Relaxed structures from a DFT study of Ga on Si's site next to a vacancy of Si in SiGe (F-43m)

They can include metastable forms and reference structures, such as a clean host or a free molecule. Learned potentials proposed many of the starting structures, and made any amorphous part.

A periodic cell (GaGe128Si126, net moment 1 μB), relaxed in HSE06:
255
Lattice="-11.1025 11.1025 11.1025 11.1025 -11.1025 11.1025 11.1025 11.1025 -11.1025" pbc="T T T"
Ge 11.101 11.091 -8.329
Si 12.465 9.667 -6.955
Si 6.937 9.713 -6.938
Si 9.714 12.479 -6.942
Si 6.938 15.264 -6.934
Ge 5.55 8.325 -5.552
Ge 11.087 8.302 -5.551
Ge 8.328 11.098 -5.549
Ge 5.549 13.88 -5.546
Si 4.163 4.168 -4.163
Si 9.708 4.161 -4.158
Si 6.94 6.941 -4.162
Si 12.485 6.927 -4.159
Si 9.725 9.714 -4.166
Si 6.942 12.492 -4.165
Si 4.16 15.271 -4.16
Ge 2.782 2.774 -2.774
Ge 8.321 2.776 -2.767
Ge 13.87 2.78 -2.766
Ge 11.095 5.546 -2.767
Ge 16.656 5.547 -2.772
Ge 5.553 5.553 -2.771
Ge 8.333 8.327 -2.772
Ge 13.877 8.313 -2.775
Ge 5.552 11.104 -2.78
Si 4.169 1.388 -1.381
Si 9.703 1.391 -1.371
Si 15.262 1.393 -1.383
Si 6.934 4.164 -1.377
Si 12.471 4.158 -1.368
Si 4.162 6.944 -1.388
Si 9.709 6.931 -1.377
Si 15.261 6.927 -1.382
Si 6.945 9.724 -1.395
Si 12.494 9.707 -1.391
Si 4.166 12.491 -1.391
Si 1.394 15.265 -1.384
Ge 2.779 -0.003 0.003
Ge 8.315 -0.006 0.008
Ge 13.872 0.01 0.01
Ge 19.431 0.013 0.01
Ge 0.006 2.774 0.001
Ge 5.55 2.775 0.015
Ge 11.069 2.783 0.035
Ge 16.651 2.778 0.006
Ge 2.768 5.545 -0.015
Ge 8.318 5.547 0.021
Ge 13.869 5.546 0.009
Ge 5.558 8.335 -0.007
Ge 11.101 8.323 0.002
Ge 2.77 11.104 -0.001
Ge 8.342 11.106 -0.006
Ge 5.556 13.879 -0.005
Ge 2.781 16.647 0
Ge 0 19.428 0.001
Si 4.161 -1.375 1.412
Si 9.713 -1.388 1.391
Si 15.262 -1.38 1.393
Si 1.388 1.381 1.39
Si 6.937 1.385 1.408
Si 12.475 1.391 1.4
Si 18.039 1.393 1.395
Si 9.654 4.145 1.45
Si -1.383 4.153 1.393
Si 4.148 4.176 1.383
Si 15.259 4.16 1.394
Si 1.394 6.938 1.382
Si 6.923 6.943 1.39
Si 12.477 6.931 1.396
Si -1.387 9.714 1.39
Si 4.174 9.722 1.384
Si 9.714 9.71 1.39
Si 1.384 12.496 1.383
Si 6.951 12.494 1.377
Si 4.17 15.265 1.387
Si 1.387 18.031 1.381
Ge 8.324 -2.771 2.779
Ge 19.426 -2.777 2.776
Ge 5.542 0.025 2.814
Ge 11.095 -0.005 2.789
Ge 16.653 0.005 2.783
Ge -2.776 2.775 2.784
Ge 2.794 2.752 2.775
Ge 13.869 2.777 2.784
Ge 11.078 5.549 2.79
Ge 16.649 5.545 2.783
Ge 0.002 5.567 2.776
Ge 5.529 5.554 2.759
Ge -2.777 8.328 2.776
Ge 8.325 8.319 2.781
Ge 2.747 8.353 2.772
Ge -0.01 11.116 2.772
Ge 5.56 11.111 2.773
Ge 2.775 13.881 2.772
Ge -0.006 16.65 2.771
Ge 2.775 19.411 2.767
Ge 8.239 2.763 2.863
Si 4.208 6.976 4.134
Si 6.93 -1.385 4.173
Si 12.489 -1.397 4.158
Si 4.13 1.391 4.247
Si 9.695 1.387 4.167
Si 15.26 1.391 4.169
Si 1.389 4.117 4.158
Si 12.477 4.164 4.171
Si -1.389 6.937 4.171
Si 9.705 6.939 4.189
Si -4.166 9.715 4.164
Si 1.384 9.74 4.167
Si 6.949 9.725 4.159
Si -1.395 12.497 4.164
Si 4.167 12.497 4.158
Si 1.384 15.264 4.161
Si -1.401 18.027 4.162
Si 4.166 18.032 4.162
Ga 6.789 4.184 4.326
Ge 2.675 5.684 5.421
Ge 13.874 -5.547 5.548
Ge 11.085 -2.763 5.549
Ge 2.738 -0.066 5.527
Ge 13.872 -0.003 5.549
Ge 0.001 8.34 5.537
Ge 11.105 8.336 5.548
Ge -2.776 11.102 5.55
Ge 8.336 11.111 5.547
Ge 5.563 13.882 5.541
Ge 5.549 -2.785 5.553
Ge 8.277 0.038 5.56
Ge 0.001 2.75 5.561
Ge 11.082 2.78 5.557
Ge -2.776 5.546 5.556
Ge 8.326 5.57 5.596
Ge 13.871 5.554 5.551
Ge -5.553 8.326 5.552
Ge 5.574 8.344 5.564
Ge 2.78 11.117 5.556
Ge -0.005 13.881 5.553
Ge -2.785 16.645 5.553
Ge 2.775 16.649 5.551
Ge 5.201 2.857 5.861
Si 6.94 -4.173 6.936
Si 12.481 -4.155 6.936
Si 4.159 -1.402 6.941
Si 9.685 -1.368 6.94
Si 15.264 -1.387 6.936
Si 1.431 1.373 6.917
Si 12.481 1.389 6.933
Si -1.379 4.158 6.934
Si -4.163 6.938 6.939
Si 12.486 6.943 6.942
Si -6.939 9.716 6.941
Si 4.17 9.727 6.936
Si 9.723 9.726 6.939
Si -4.165 12.49 6.945
Si 1.383 12.497 6.944
Si 6.944 12.495 6.935
Si 4.166 15.262 6.939
Si 6.845 1.418 6.968
Si 9.712 4.179 6.957
Si 1.394 6.957 6.978
Si 6.962 6.963 6.961
Si -1.387 9.719 6.952
Ge 3.044 2.792 8.034
Ge 8.331 -8.325 8.326
Ge 11.101 -5.556 8.318
Ge 8.331 -2.789 8.326
Ge 13.876 -2.774 8.324
Ge 0.02 0.003 8.322
Ge 11.092 0.004 8.325
Ge -2.769 2.774 8.325
Ge 8.304 2.778 8.318
Ge 13.873 2.772 8.324
Ge 0.024 5.528 8.323
Ge 11.11 5.548 8.338
Ge -5.551 5.555 8.332
Ge 5.535 5.568 8.288
Ge -8.327 8.327 8.328
Ge -2.768 8.315 8.328
Ge 2.794 8.35 8.342
Ge 8.331 8.359 8.349
Ge -5.549 11.098 8.331
Ge -0.004 11.113 8.338
Ge 5.553 11.114 8.33
Ge 5.567 -0.05 8.353
Si 1.554 4.136 9.556
Si 9.717 -9.712 9.716
Si 6.942 -6.944 9.719
Si 12.485 -6.941 9.704
Si 9.72 -4.173 9.714
Si 6.951 -1.424 9.734
Si 12.487 -1.385 9.711
Si -1.365 1.391 9.703
Si 4.186 1.392 9.664
Si 9.7 1.391 9.708
Si -4.158 4.165 9.711
Si 6.917 4.175 9.689
Si -6.939 6.946 9.723
Si -1.369 6.929 9.712
Si 4.184 6.945 9.708
Si 9.715 6.943 9.713
Si -9.713 9.715 9.716
Si -4.16 9.706 9.717
Si 1.386 9.725 9.722
Si 6.942 9.737 9.726
Ge 0.094 2.785 11.01
Ge 8.332 -5.552 11.108
Ge 5.55 -2.794 11.113
Ge 11.1 -2.774 11.1
Ge 2.781 0.013 11.072
Ge 8.326 -0.005 11.101
Ge 5.553 2.773 11.081
Ge 11.094 2.777 11.095
Ge -2.764 5.55 11.097
Ge 2.797 5.543 11.067
Ge 8.316 5.559 11.091
Ge -5.551 8.335 11.116
Ge 0.004 8.326 11.103
Ge 5.559 8.344 11.106
Si -1.331 4.161 12.435
Si 6.939 -4.176 12.501
Si 4.165 -1.383 12.476
Si 1.402 1.392 12.469
Si 6.936 1.386 12.481
Si 4.17 4.16 12.475
Si 9.706 4.163 12.482
Si -4.157 6.939 12.49
Si 1.398 6.925 12.468
Si 6.935 6.941 12.487
Si 9.711 9.712 12.488
Ge -2.738 2.778 13.842
Ge 2.771 -2.772 13.87
Ge 0.007 0.004 13.864
Ge 5.55 0.001 13.872
Ge 2.782 2.778 13.868
Ge 8.319 2.777 13.872
Ge -5.544 5.547 13.875
Ge 5.549 5.548 13.871
Ge 0.01 5.552 13.865
Ge 2.777 8.317 13.869
Si -4.141 4.16 15.244
Si 4.16 -4.16 15.264
Si 1.392 -1.38 15.262
Si -1.376 1.391 15.255
Si 4.164 1.389 15.262
Si 1.393 4.164 15.258
Si 6.932 4.16 15.263
Si -1.386 6.939 15.258
Si 4.165 6.936 15.262
Ge 0.007 2.777 16.648
Ge -2.772 5.548 16.646
Ge 2.78 0.002 16.651
Ge 5.549 2.774 16.653
Si 1.394 1.392 18.04
Si -1.387 4.161 18.034
Ge 0.007 0.007 19.432

A periodic cell (GaGe128Si126, net moment 1 μB), relaxed in DD-r2SCAN (7.7% exact exchange):
255
Lattice="-11.077 11.077 11.077 11.077 -11.077 11.077 11.077 11.077 -11.077" pbc="T T T"
Ge 11.074 11.068 -8.309
Si 6.92 9.692 -6.921
Si 12.437 9.65 -6.936
Si 9.691 12.453 -6.925
Si 6.921 15.23 -6.918
Ge 5.536 8.307 -5.538
Ge 11.062 8.286 -5.538
Ge 8.307 11.073 -5.536
Ge 5.535 13.849 -5.533
Si 4.153 4.159 -4.151
Si 15.232 4.151 -4.153
Si 6.923 6.926 -4.152
Si 9.7 9.693 -4.156
Si 6.924 12.465 -4.154
Si 4.15 15.236 -4.15
Si 9.685 4.153 -4.148
Si 12.456 6.913 -4.149
Ge 2.774 2.769 -2.767
Ge 8.301 2.771 -2.761
Ge 13.838 2.774 -2.76
Ge 5.539 5.542 -2.764
Ge 11.069 5.534 -2.761
Ge 8.312 8.309 -2.765
Ge 13.845 8.296 -2.768
Ge 5.538 11.08 -2.773
Si 4.158 1.386 -1.377
Si 9.681 1.389 -1.369
Si 15.226 1.389 -1.38
Si 6.917 4.155 -1.373
Si 12.443 4.15 -1.366
Si 4.151 6.929 -1.383
Si 9.686 6.917 -1.373
Si 15.225 6.913 -1.378
Si 6.928 9.702 -1.39
Si 4.155 12.462 -1.386
Si 1.389 15.231 -1.38
Ge 2.771 -0.002 0.004
Ge 8.296 -0.005 0.007
Ge 13.84 0.01 0.01
Ge 19.385 0.013 0.01
Ge 0.004 2.768 0.001
Ge 5.535 2.771 0.016
Ge 11.045 2.777 0.033
Ge 16.612 2.772 0.006
Ge 2.762 5.533 -0.012
Ge 8.298 5.536 0.02
Ge 13.836 5.535 0.009
Ge 5.544 8.317 -0.006
Ge 11.075 8.306 0.003
Ge 2.763 11.078 0.002
Ge 8.32 11.081 -0.004
Ge 5.542 13.848 -0.003
Ge 2.773 16.61 0.001
Ge -0.001 19.385 0.002
Si 4.15 -1.374 1.405
Si 9.69 -1.384 1.389
Si 15.226 -1.376 1.391
Si 1.383 1.379 1.387
Si 6.92 1.383 1.404
Si 12.447 1.389 1.397
Si 17.997 1.39 1.392
Si -1.38 4.145 1.392
Si 9.636 4.138 1.442
Si 4.14 4.168 1.384
Si 15.224 4.152 1.391
Si 1.391 6.921 1.383
Si 6.906 6.928 1.388
Si 12.448 6.917 1.394
Si -1.384 9.692 1.388
Si 4.164 9.696 1.385
Si 9.691 9.689 1.387
Si 1.381 12.467 1.382
Si 6.933 12.466 1.376
Si 4.159 15.231 1.385
Si 1.382 17.991 1.379
Ge 8.304 -2.765 2.773
Ge 19.381 -2.77 2.77
Ge 5.53 0.02 2.801
Ge 11.069 -0.004 2.782
Ge 16.613 0.006 2.777
Ge -2.771 2.769 2.777
Ge 2.781 2.751 2.769
Ge 8.227 2.757 2.849
Ge 13.837 2.772 2.778
Ge 5.518 5.544 2.757
Ge 11.053 5.538 2.784
Ge 16.61 5.534 2.777
Ge 0.004 5.552 2.774
Ge -2.771 8.309 2.772
Ge 2.744 8.327 2.772
Ge 8.305 8.301 2.775
Ge -0.009 11.089 2.768
Ge 5.546 11.086 2.768
Ge 2.768 13.85 2.767
Ge -0.007 16.613 2.766
Ge 2.767 19.369 2.763
Si 4.19 6.945 4.139
Si 6.913 -1.381 4.163
Si 12.46 -1.392 4.151
Si 4.121 1.385 4.225
Si 9.674 1.385 4.158
Si 15.225 1.388 4.16
Si 1.393 4.117 4.158
Si 12.448 4.155 4.161
Si -1.384 6.921 4.163
Si 9.682 6.924 4.181
Si -4.157 9.693 4.156
Si 1.382 9.713 4.16
Si 6.931 9.702 4.151
Si -1.392 12.468 4.156
Si 4.156 12.468 4.15
Si 1.38 15.23 4.153
Si -1.398 17.988 4.153
Si 4.155 17.993 4.154
Ga 6.79 4.176 4.298
Ge 13.842 -5.534 5.537
Ge 5.535 -2.777 5.542
Ge 11.062 -2.757 5.537
Ge 2.733 -0.058 5.518
Ge 8.264 0.033 5.546
Ge 13.84 -0.002 5.538
Ge 0 2.748 5.545
Ge 11.057 2.775 5.545
Ge -2.77 5.535 5.544
Ge 13.838 5.542 5.539
Ge 2.709 5.625 5.454
Ge -5.541 8.308 5.54
Ge 0.003 8.317 5.528
Ge 5.557 8.322 5.548
Ge 11.079 8.318 5.536
Ge -2.77 11.076 5.538
Ge 2.772 11.09 5.545
Ge 8.315 11.085 5.536
Ge -0.005 13.85 5.541
Ge 5.548 13.85 5.53
Ge -2.779 16.609 5.541
Ge 2.767 16.612 5.539
Ge 8.304 5.557 5.578
Ge 5.236 2.838 5.796
Si 6.923 -4.161 6.922
Si 12.452 -4.146 6.922
Si 4.148 -1.396 6.925
Si 9.666 -1.367 6.926
Si 15.228 -1.383 6.922
Si 1.424 1.376 6.905
Si 6.838 1.413 6.949
Si 12.452 1.387 6.918
Si -1.376 4.15 6.919
Si 9.688 4.172 6.939
Si -4.154 6.923 6.924
Si 6.943 6.945 6.943
Si 12.457 6.927 6.927
Si -6.924 9.694 6.926
Si -1.383 9.694 6.937
Si 4.159 9.702 6.922
Si 9.699 9.704 6.924
Si -4.155 12.461 6.93
Si 1.38 12.468 6.928
Si 6.926 12.466 6.921
Si 1.398 6.931 6.955
Ge 3.011 2.8 8.036
Ge 8.31 -8.306 8.308
Ge 5.539 -5.542 8.312
Ge 11.075 -5.542 8.301
Ge 8.31 -2.78 8.309
Ge 13.843 -2.767 8.306
Ge 0.018 0.005 8.304
Ge 5.55 -0.042 8.331
Ge 11.067 0.005 8.307
Ge -2.764 2.77 8.307
Ge 8.286 2.775 8.299
Ge 13.84 2.767 8.307
Ge -5.539 5.543 8.313
Ge 0.021 5.521 8.305
Ge 11.083 5.536 8.319
Ge 5.52 5.559 8.271
Ge -8.309 8.309 8.309
Ge -2.764 8.298 8.309
Ge 2.782 8.328 8.322
Ge 8.311 8.338 8.329
Ge -5.538 11.074 8.312
Ge -0.004 11.087 8.319
Ge 5.539 11.088 8.311
Si 4.171 1.396 9.642
Si 1.532 4.131 9.55
Si 9.693 -9.689 9.694
Si 6.925 -6.927 9.698
Si 12.456 -6.923 9.684
Si 9.697 -4.162 9.693
Si 1.387 -1.389 9.69
Si 6.932 -1.415 9.71
Si 12.458 -1.382 9.691
Si -1.365 1.389 9.682
Si 9.678 1.39 9.687
Si -4.15 4.156 9.69
Si 6.899 4.168 9.667
Si -6.924 6.929 9.7
Si -1.37 6.915 9.691
Si 4.171 6.93 9.686
Si 9.691 6.928 9.691
Si -9.692 9.694 9.695
Si -4.152 9.686 9.695
Si 1.382 9.703 9.7
Si 6.925 9.713 9.704
Ge 2.773 0.015 11.049
Ge 0.083 2.778 10.996
Ge 2.787 5.533 11.045
Ge 8.312 -5.539 11.084
Ge 5.536 -2.785 11.087
Ge 11.074 -2.768 11.077
Ge 8.306 -0.003 11.076
Ge 5.538 2.769 11.057
Ge 11.068 2.771 11.072
Ge -2.76 5.538 11.073
Ge 8.296 5.546 11.066
Ge -5.539 8.314 11.089
Ge 0.002 8.308 11.078
Ge 5.544 8.325 11.082
Si 4.155 -1.378 12.449
Si 1.397 1.39 12.443
Si -1.335 4.153 12.413
Si 4.159 4.152 12.448
Si 1.393 6.912 12.443
Si 6.923 -4.164 12.473
Si 6.919 1.385 12.454
Si 9.683 4.154 12.455
Si -4.149 6.923 12.462
Si 6.919 6.926 12.459
Si 9.688 9.691 12.461
Ge 2.763 -2.764 13.839
Ge 0.006 0.005 13.834
Ge 5.537 0.002 13.841
Ge -2.737 2.772 13.815
Ge 2.774 2.772 13.838
Ge 8.3 2.771 13.841
Ge -5.533 5.536 13.844
Ge 0.008 5.54 13.836
Ge 5.536 5.537 13.841
Ge 2.77 8.3 13.839
Si 4.15 -4.15 15.23
Si 1.389 -1.376 15.228
Si -1.375 1.389 15.222
Si 4.154 1.387 15.229
Si -4.135 4.152 15.212
Si 1.388 4.155 15.225
Si 6.916 4.152 15.23
Si -1.384 6.923 15.225
Si 4.154 6.922 15.229
Ge 2.772 0.003 16.615
Ge 0.005 2.771 16.612
Ge 5.536 2.768 16.615
Ge -2.767 5.536 16.609
Si 1.39 1.389 18
Si -1.385 4.153 17.994
Ge 0.006 0.007 19.388

A periodic cell (GaGe128Si126, net moment 1 μB), relaxed in r2SCAN:
255
Lattice="-11.0935 11.0935 11.0935 11.0935 -11.0935 11.0935 11.0935 11.0935 -11.0935" pbc="T T T"
Ge 11.091 11.086 -8.321
Si 6.931 9.707 -6.932
Si 12.457 9.667 -6.946
Si 9.707 12.473 -6.934
Ge 5.544 8.32 -5.546
Ge 11.078 8.299 -5.546
Ge 8.32 11.091 -5.544
Ge 5.544 13.869 -5.542
Si 4.159 4.165 -4.157
Si 9.699 4.159 -4.155
Si 15.254 4.158 -4.159
Si 6.933 6.936 -4.158
Si 12.474 6.923 -4.156
Si 9.714 9.707 -4.162
Si 6.935 12.483 -4.161
Si 4.157 15.258 -4.157
Ge 2.777 2.773 -2.77
Ge 8.313 2.776 -2.765
Ge 13.859 2.778 -2.764
Ge 11.085 5.543 -2.765
Ge 5.547 5.55 -2.768
Ge 8.324 8.321 -2.768
Ge 13.865 8.308 -2.772
Ge 5.547 11.097 -2.777
Si 4.164 1.389 -1.378
Si 9.695 1.391 -1.371
Si 15.249 1.392 -1.382
Si 6.927 4.162 -1.375
Si 12.462 4.157 -1.369
Si 4.157 6.939 -1.385
Si 9.7 6.927 -1.376
Si 15.248 6.923 -1.38
Si 6.937 9.717 -1.392
Si 12.482 9.702 -1.389
Si 4.162 12.481 -1.387
Si 1.391 15.254 -1.382
Ge 2.774 -0.001 0.004
Ge 8.308 -0.005 0.006
Ge 13.86 0.01 0.009
Ge 19.414 0.013 0.01
Ge 0.004 2.773 0.002
Ge 5.542 2.776 0.016
Ge 11.063 2.781 0.031
Ge 16.637 2.776 0.006
Ge 2.766 5.541 -0.011
Ge 8.309 5.544 0.021
Ge 13.857 5.543 0.009
Ge -0.002 8.321 0.001
Ge 5.551 8.33 -0.005
Ge 11.091 8.318 0.003
Ge 2.767 11.095 0.002
Ge 8.331 11.098 -0.004
Ge 5.55 13.869 -0.003
Ge 2.777 16.636 0.001
Ge -0.002 19.414 0.001
Si 4.155 -1.378 1.405
Si 9.704 -1.385 1.39
Si 15.249 -1.379 1.391
Si 20.796 -1.388 1.386
Si 1.386 1.384 1.391
Si 6.93 1.385 1.405
Si 12.466 1.391 1.399
Si 18.024 1.393 1.394
Si 9.653 4.145 1.442
Si -1.378 4.152 1.398
Si 4.146 4.174 1.389
Si 15.247 4.158 1.394
Si 1.394 6.931 1.388
Si 6.916 6.939 1.392
Si 12.467 6.927 1.396
Si -1.386 9.706 1.391
Si 4.169 9.71 1.389
Si 9.705 9.704 1.39
Si 1.382 12.485 1.384
Si 6.943 12.485 1.378
Si 4.165 15.253 1.387
Si 1.384 18.018 1.381
Ge 8.317 -2.77 2.776
Ge 19.409 -2.774 2.773
Ge 5.539 0.018 2.802
Ge 11.087 -0.004 2.785
Ge 16.638 0.005 2.78
Ge -2.774 2.774 2.781
Ge 2.784 2.758 2.778
Ge 8.243 2.76 2.848
Ge 13.857 2.776 2.782
Ge 11.07 5.546 2.789
Ge 16.635 5.543 2.781
Ge 0.011 5.557 2.785
Ge 5.524 5.556 2.764
Ge -2.774 8.321 2.776
Ge 2.751 8.337 2.779
Ge 8.317 8.314 2.78
Ge -0.009 11.105 2.772
Ge 5.554 11.102 2.772
Ge 2.772 13.87 2.771
Ge -0.009 16.639 2.768
Ge 2.77 19.398 2.767
Si 6.924 -1.384 4.168
Si 12.479 -1.394 4.157
Si 4.131 1.387 4.229
Si 9.689 1.387 4.164
Si 15.248 1.39 4.165
Si 1.409 4.135 4.18
Si -4.161 4.16 4.166
Si 12.467 4.161 4.167
Si -1.383 6.931 4.17
Si 4.188 6.949 4.153
Si 9.697 6.935 4.187
Si -4.162 9.708 4.162
Si 1.384 9.726 4.166
Si 6.94 9.718 4.157
Si -1.394 12.487 4.162
Si 4.161 12.486 4.157
Si 1.381 15.252 4.158
Si -1.4 18.015 4.159
Si 4.16 18.02 4.16
Ga 6.804 4.18 4.298
Ge 13.863 -5.542 5.545
Ge 5.543 -2.781 5.55
Ge 11.079 -2.763 5.545
Ge 2.738 -0.054 5.528
Ge 13.861 -0.001 5.546
Ge 2.761 5.599 5.512
Ge 13.859 5.55 5.548
Ge -5.549 8.321 5.548
Ge 0.006 8.327 5.539
Ge 11.095 8.331 5.545
Ge -2.774 11.093 5.546
Ge 8.327 11.102 5.544
Ge -0.006 13.871 5.549
Ge 5.556 13.87 5.538
Ge -2.783 16.634 5.549
Ge 2.77 16.637 5.547
Ge 8.279 0.03 5.553
Ge 0.005 2.755 5.551
Ge 11.074 2.779 5.554
Ge -2.772 5.543 5.553
Ge 8.315 5.565 5.585
Ge 5.564 8.334 5.553
Ge 2.776 11.106 5.553
Ge 5.255 2.842 5.795
Si 6.933 -4.167 6.932
Si 12.472 -4.153 6.932
Si 4.154 -1.398 6.935
Si 9.682 -1.371 6.937
Si 15.251 -1.384 6.932
Si 1.425 1.38 6.918
Si 12.471 1.389 6.929
Si -1.376 4.156 6.93
Si 9.702 4.179 6.948
Si -4.16 6.933 6.933
Si 12.476 6.938 6.937
Si -6.934 9.709 6.936
Si -1.384 9.708 6.946
Si 4.165 9.714 6.932
Si 9.712 9.717 6.934
Si -4.162 12.48 6.94
Si 1.382 12.487 6.938
Si 6.936 12.485 6.932
Si 6.852 1.413 6.955
Si 1.406 6.936 6.957
Si 6.948 6.953 6.953
Ge 3.007 2.808 8.058
Ge 8.322 -8.318 8.32
Ge 11.091 -5.55 8.313
Ge 5.548 -5.55 8.325
Ge 8.323 -2.784 8.321
Ge 13.864 -2.771 8.319
Ge 0.016 0.004 8.317
Ge 5.557 -0.04 8.342
Ge 11.083 0.005 8.319
Ge -2.767 2.774 8.318
Ge 8.296 2.78 8.31
Ge 13.861 2.771 8.319
Ge 0.023 5.533 8.316
Ge 11.099 5.545 8.331
Ge -5.547 5.551 8.324
Ge 5.504 5.557 8.26
Ge -8.321 8.322 8.322
Ge -2.768 8.311 8.321
Ge 2.782 8.339 8.333
Ge 8.32 8.348 8.34
Ge -5.547 11.091 8.325
Ge -0.005 11.104 8.33
Ge 5.546 11.104 8.322
Si 1.527 4.137 9.57
Si 9.708 -9.703 9.709
Si 6.937 -6.937 9.714
Si 12.474 -6.933 9.7
Si 9.711 -4.168 9.709
Si 6.942 -1.416 9.723
Si 12.477 -1.384 9.706
Si -1.368 1.391 9.697
Si 4.174 1.398 9.658
Si 9.692 1.393 9.701
Si -4.156 4.162 9.704
Si 6.898 4.176 9.67
Si -6.935 6.939 9.714
Si -1.372 6.926 9.705
Si 4.177 6.939 9.695
Si 9.704 6.938 9.704
Si -9.707 9.708 9.709
Si -4.159 9.7 9.709
Si 1.384 9.718 9.713
Si 6.934 9.727 9.718
Ge 0.078 2.782 11.016
Ge 8.326 -5.547 11.103
Ge 5.544 -2.788 11.103
Ge 2.776 0.013 11.067
Ge 8.317 -0.002 11.092
Ge 5.545 2.774 11.071
Ge 11.084 2.776 11.087
Ge -2.764 5.547 11.089
Ge 2.79 5.542 11.061
Ge 8.302 5.554 11.077
Ge -5.547 8.326 11.104
Ge 0.002 8.321 11.094
Ge 5.551 8.336 11.096
Si -1.34 4.16 12.434
Si 6.934 -4.17 12.491
Si 4.161 -1.381 12.468
Si 1.398 1.392 12.462
Si 6.929 1.388 12.472
Si 4.164 4.159 12.466
Si 9.694 4.16 12.47
Si -4.156 6.933 12.48
Si 1.395 6.923 12.462
Si 6.928 6.936 12.476
Ge -2.743 2.776 13.837
Ge 2.767 -2.769 13.861
Ge 0.005 0.005 13.856
Ge 5.545 0.002 13.862
Ge 2.778 2.777 13.858
Ge 8.312 2.776 13.861
Ge -5.542 5.544 13.865
Ge 0.008 5.548 13.856
Ge 5.543 5.545 13.861
Ge 2.774 8.313 13.859
Si -1.377 1.392 15.245
Si -4.142 4.159 15.236
Si 1.39 4.162 15.248
Si -1.386 6.933 15.248
Si 4.156 -4.156 15.253
Si 1.391 -1.378 15.251
Si 4.16 1.389 15.251
Si 6.927 4.159 15.252
Si 4.161 6.932 15.251
Ge 2.776 0.004 16.639
Ge 0.005 2.776 16.636
Ge 5.544 2.773 16.64
Ge -2.771 5.544 16.634
Si 1.391 1.391 18.026
Si -1.387 4.159 18.021
Ge 0.004 0.007 19.417
